Relaxed crystal structures

RbNb3O8 (Cmcm), relaxed in r2SCAN+rVV10:
{"group": "Cmcm", "cell": {"a": 3.8, "b": 21.706, "c": 8.995}, "sites": [["Rb", "4c", 0, 0.5127, 0.25], ["Nb", "4c", 0, 0.2575, 0.25], ["Nb", "8f", 0, 0.8653, 0.0595], ["O", "4c", 0, 0.7836, 0.25], ["O", "8f", 0, 0.3402, 0.0933], ["O", "4c", 0, 0.9089, 0.25], ["O", "8f", 0, 0.9287, 0.9405], ["O", "8f", 0, 0.7953, 0.9061]]}

RbAs4O6Br (P6/mmm), relaxed in r2SCAN+rVV10:
{"group": "P6/mmm", "cell": {"a": 5.264, "c": 9.003}, "sites": [["Rb", "1b", 0, 0, 0.5], ["Br", "1a", 0, 0, 0], ["As", "4h", "1/3", "2/3", 0.2046], ["O", "6i", 0.5, 0, 0.3128]]}

RbSb4O6Cl (P6/mmm), relaxed in r2SCAN+rVV10:
{"group": "P6/mmm", "cell": {"a": 5.716, "c": 9.285}, "sites": [["Rb", "1b", 0, 0, 0.5], ["Cl", "1a", 0, 0, 0], ["Sb", "4h", "1/3", "2/3", 0.2098], ["O", "6i", 0.5, 0, 0.3249]]}

RbP4O6Br (P6/mmm), relaxed in r2SCAN+rVV10:
{"group": "P6/mmm", "cell": {"a": 4.935, "c": 8.96}, "sites": [["Rb", "1b", 0, 0, 0.5], ["Br", "1a", 0, 0, 0], ["P", "4h", "1/3", "2/3", 0.2021], ["O", "6i", 0.5, 0, 0.3006]]}

RbAs4O6Br (R3m), relaxed in r2SCAN+rVV10:
{"group": "R3m", "cell": {"a": 5.268, "c": 29.174}, "sites": [["Rb", "3a", 0, 0, 0.1503], ["Br", "3a", 0, 0, 0.0085], ["As", "3a", 0, 0, 0.3984], ["As", "3a", 0, 0, 0.2717], ["As", "3a", 0, 0, 0.7317], ["As", "3a", 0, 0, 0.6039], ["O", "9b", 0.5, 0.5, 0.0988], ["O", "9b", 0.4991, 0.5009, 0.9048]]}

RbAs4O6Br (F-43m), relaxed in r2SCAN+rVV10:
{"group": "F-43m", "cell": {"a": 9.891}, "sites": [["Rb", "4b", 0.5, 0.5, 0.5], ["Br", "4d", 0.75, 0.75, 0.75], ["As", "16e", 0.1139, 0.1139, 0.1139], ["O", "24f", 0.1956, 0, 0]]}
